Relaxed structures from a DFT study of the 30° Shockley partial in AlAs (F-43m)

They can include metastable forms and reference structures, such as a clean host or a free molecule. Learned potentials proposed many of the starting structures, and made any amorphous part.

A clean dipole's atoms and cell (142 Al and 142 As atoms), relaxed in r2SCAN:
284
Lattice="21.1998 -19.527 1.0904 20.3696 19.527 -1.254 0 0 8.0323" pbc="T T T"
As 11.047 9.386 -0.594
Al 27.294 10.008 -0.611
As 27.286 12.485 -0.572
Al 24.99 6.821 -0.45
As 24.956 9.274 -0.494
Al 13.346 10.266 -0.491
As 13.364 12.763 -0.499
Al 22.695 13.366 -0.467
As 15.63 6.08 -0.403
As 22.646 6.066 -0.37
Al 17.971 6.886 -0.368
As 17.985 9.345 -0.423
Al 20.323 10.129 -0.428
As 20.36 12.585 -0.429
Al 15.727 13.473 -0.434
As 22.775 15.821 -0.418
Al 18.161 16.694 -0.369
As 20.345 2.84 -0.224
Al 22.688 3.623 -0.25
As 18.028 -0.401 -0.009
As 25.044 -0.424 0.034
Al 27.384 0.326 -0.006
Al 20.358 0.4 -0.025
Al 13.228 0.243 0.059
As 15.952 -3.651 0.249
As 22.893 -3.654 0.17
Al 18.245 -2.84 0.162
Al 25.209 -2.848 0.195
As 27.649 -6.868 0.32
Al 16.007 -6.092 0.321
As 29.902 -3.472 0.332
Al 29.946 -5.954 0.413
As 13.687 -6.84 0.453
Al 11.43 -2.542 0.508
Al 9.195 -6.152 0.592
Al 32.163 -2.53 0.618
As 9.246 -3.694 0.653
As 36.994 -3.601 0.707
Al 4.74 -2.913 0.78
As 39.585 -0.383 0.818
Al 9.909 0.119 0.758
As 5.036 -0.46 0.87
As 32.451 0.076 0.925
Al 2.718 0.386 0.94
Al 37.289 0.48 0.871
As 31.054 2.225 1.047
As 37.518 2.92 0.98
Al 5.202 3.64 1.116
Al 33.013 3.748 1.078
As 9.897 2.632 1.19
As 32.944 6.165 1.204
Al 7.584 6.868 1.272
Al 28.535 6.621 1.408
As 28.429 9.132 1.363
Al 12.144 3.593 1.55
As 12.177 6.066 1.49
As 14.498 9.409 1.53
Al 23.81 10.088 1.523
As 23.827 12.541 1.531
Al 26.154 13.308 1.454
As 26.146 6.017 1.555
Al 14.484 6.93 1.584
Al 21.483 6.868 1.634
As 21.475 9.318 1.58
Al 16.839 10.179 1.578
As 16.875 12.637 1.576
Al 19.218 13.41 1.584
As 19.303 15.862 1.629
Al 21.651 16.655 1.604
As 16.831 2.847 1.741
Al 26.206 3.58 1.709
As 19.143 6.089 1.653
As 23.857 2.818 1.772
Al 19.173 3.644 1.765
As 21.535 -0.409 1.995
Al 16.857 0.413 1.982
Al 23.858 0.38 1.993
As 14.51 -0.428 2.071
As 24.071 -16.687 2.189
Al 19.467 -15.828 2.21
As 19.406 -3.644 2.18
As 26.441 -3.595 2.233
Al 21.715 -2.848 2.156
As 28.535 -0.265 2.177
As 19.51 -13.383 2.283
As 26.449 -13.432 2.283
Al 21.829 -12.588 2.265
As 21.841 -10.139 2.287
Al 17.196 -9.328 2.334
Al 24.162 -9.331 2.295
As 17.167 -6.887 2.324
As 24.151 -6.881 2.267
Al 19.478 -6.089 2.262
Al 26.473 -6.049 2.31
Al 14.803 -2.85 2.257
Al 28.759 -2.687 2.346
Al 14.876 -12.548 2.369
As 28.804 -10.18 2.372
As 14.876 -10.097 2.415
As 31.113 -6.803 2.439
Al 10.297 -9.426 2.53
Al 31.099 -9.287 2.482
Al 12.532 -6.018 2.478
As 12.486 -3.517 2.496
As 10.301 -6.972 2.579
Al 33.399 -5.885 2.587
As 33.409 -3.345 2.64
Al 8.132 -2.907 2.684
Al 35.84 -2.752 2.716
As 5.838 -3.759 2.771
As 8.563 -0.487 2.763
Al 40.784 0.421 2.831
As 1.522 -0.42 2.941
As 36.071 -0.317 2.868
Al 6.229 0.364 2.887
Al 33.804 0.626 2.965
Al 29.575 1.859 3.033
As 34.178 3.009 3.05
Al 36.458 3.778 3.013
As 6.357 2.81 3.12
Al 8.723 3.508 3.199
Al 31.701 6.89 3.216
As 29.634 5.659 3.337
As 8.734 6.001 3.289
As 11.045 9.39 3.422
Al 27.305 9.991 3.4
As 27.289 12.472 3.441
Al 11.02 6.908 3.467
As 24.959 9.274 3.521
Al 13.345 10.267 3.523
As 13.363 12.764 3.512
Al 22.694 13.366 3.55
As 13.29 2.711 3.623
As 15.63 6.08 3.614
As 22.643 6.064 3.647
Al 24.984 6.822 3.566
Al 17.971 6.886 3.648
As 17.984 9.345 3.593
Al 20.323 10.129 3.588
As 20.359 12.585 3.587
Al 15.726 13.474 3.581
As 22.775 15.82 3.598
Al 18.161 16.694 3.645
As 27.345 2.716 3.71
Al 15.626 3.605 3.719
As 20.346 2.841 3.794
Al 22.688 3.62 3.77
As 18.043 -0.397 4.006
Al 20.378 0.401 3.989
As 24.915 -0.475 4.051
Al 13.221 0.241 4.076
As 20.594 -16.656 4.212
Al 22.921 -15.861 4.201
As 22.871 -3.676 4.18
Al 25.186 -2.882 4.214
Al 18.25 -2.836 4.18
Al 27.203 0.274 4.167
As 22.976 -13.41 4.269
Al 18.372 -12.558 4.303
Al 25.298 -12.603 4.29
As 18.36 -10.121 4.334
As 25.322 -10.148 4.309
Al 20.675 -9.337 4.297
As 20.638 -6.898 4.273
As 27.649 -6.869 4.335
Al 16.012 -6.086 4.338
Al 22.954 -6.108 4.265
As 15.957 -3.645 4.266
As 16.059 -13.321 4.355
Al 13.713 -9.299 4.439
Al 27.647 -9.336 4.366
Al 29.954 -5.977 4.43
As 29.928 -3.504 4.388
As 11.447 -10.184 4.522
As 13.692 -6.828 4.47
Al 11.429 -2.548 4.523
Al 9.197 -6.16 4.607
As 9.246 -3.7 4.668
As 36.992 -3.6 4.721
Al 32.173 -2.519 4.664
Al 4.738 -2.91 4.797
As 39.585 -0.383 4.83
Al 9.91 0.12 4.774
As 5.035 -0.458 4.887
Al 37.289 0.479 4.879
As 32.446 0.075 4.994
Al 2.717 0.387 4.957
As 37.53 2.916 5.016
Al 32.949 3.733 5.008
As 30.962 2.209 5.058
Al 5.2 3.641 5.131
As 9.898 2.633 5.207
As 32.951 6.155 5.17
Al 28.531 6.645 5.299
Al 7.584 6.87 5.288
As 28.428 9.147 5.402
As 12.177 6.066 5.505
As 14.497 9.411 5.546
Al 23.811 10.087 5.538
As 23.828 12.54 5.546
Al 26.155 13.306 5.466
Al 12.145 3.594 5.565
As 26.151 6.026 5.566
Al 14.484 6.931 5.6
As 21.476 9.318 5.595
Al 16.838 10.179 5.594
As 16.875 12.637 5.591
Al 19.218 13.41 5.6
As 19.302 15.863 5.645
Al 21.65 16.655 5.62
Al 26.214 3.591 5.709
As 19.143 6.089 5.669
Al 21.482 6.869 5.65
As 16.829 2.847 5.756
As 23.866 2.815 5.789
Al 19.171 3.644 5.782
As 21.531 -0.409 6.029
Al 16.858 0.413 5.993
Al 23.852 0.378 6.048
As 14.511 -0.427 6.084
As 28.664 -0.28 6.087
As 24.069 -16.686 6.202
Al 19.473 -15.83 6.236
As 19.41 -3.644 6.198
As 26.393 -3.649 6.245
Al 21.722 -2.848 6.176
As 19.507 -13.385 6.303
As 26.448 -13.431 6.299
Al 21.826 -12.593 6.283
As 21.834 -10.146 6.304
Al 24.154 -9.344 6.313
As 17.169 -6.887 6.34
As 24.134 -6.9 6.284
Al 19.48 -6.089 6.28
Al 26.454 -6.083 6.327
Al 14.802 -2.849 6.273
Al 28.655 -2.657 6.311
Al 14.88 -12.551 6.376
As 28.803 -10.178 6.388
As 14.877 -10.099 6.43
Al 17.196 -9.329 6.351
Al 10.299 -9.421 6.547
Al 31.099 -9.287 6.502
As 31.114 -6.803 6.465
Al 12.533 -6.016 6.496
As 12.485 -3.515 6.514
As 10.301 -6.968 6.601
Al 33.405 -5.896 6.605
As 33.425 -3.365 6.658
Al 8.132 -2.908 6.698
Al 35.847 -2.752 6.735
As 5.839 -3.761 6.784
As 8.563 -0.487 6.778
Al 40.78 0.42 6.847
As 36.092 -0.316 6.885
Al 6.23 0.364 6.903
As 1.52 -0.421 6.957
Al 33.842 0.64 6.97
As 34.103 3.041 7.042
Al 36.409 3.779 7.019
As 6.355 2.811 7.136
Al 29.712 3.131 7.178
Al 8.722 3.507 7.215
Al 31.801 6.847 7.216
As 29.635 5.711 7.323
As 8.734 6.001 7.304
Al 11.021 6.905 7.483
As 13.29 2.712 7.64
As 27.346 2.754 7.72
Al 15.626 3.605 7.736
As 20.604 -16.659 8.232
Al 22.927 -15.861 8.22
As 22.978 -13.41 8.285
Al 18.366 -12.558 8.32
Al 25.3 -12.602 8.307
As 25.324 -10.148 8.326
Al 20.678 -9.332 8.314
As 20.647 -6.889 8.291
Al 22.964 -6.093 8.282
As 16.048 -13.318 8.374
As 18.362 -10.12 8.351
Al 27.648 -9.335 8.385
As 11.438 -10.218 8.536
Al 13.706 -9.314 8.454
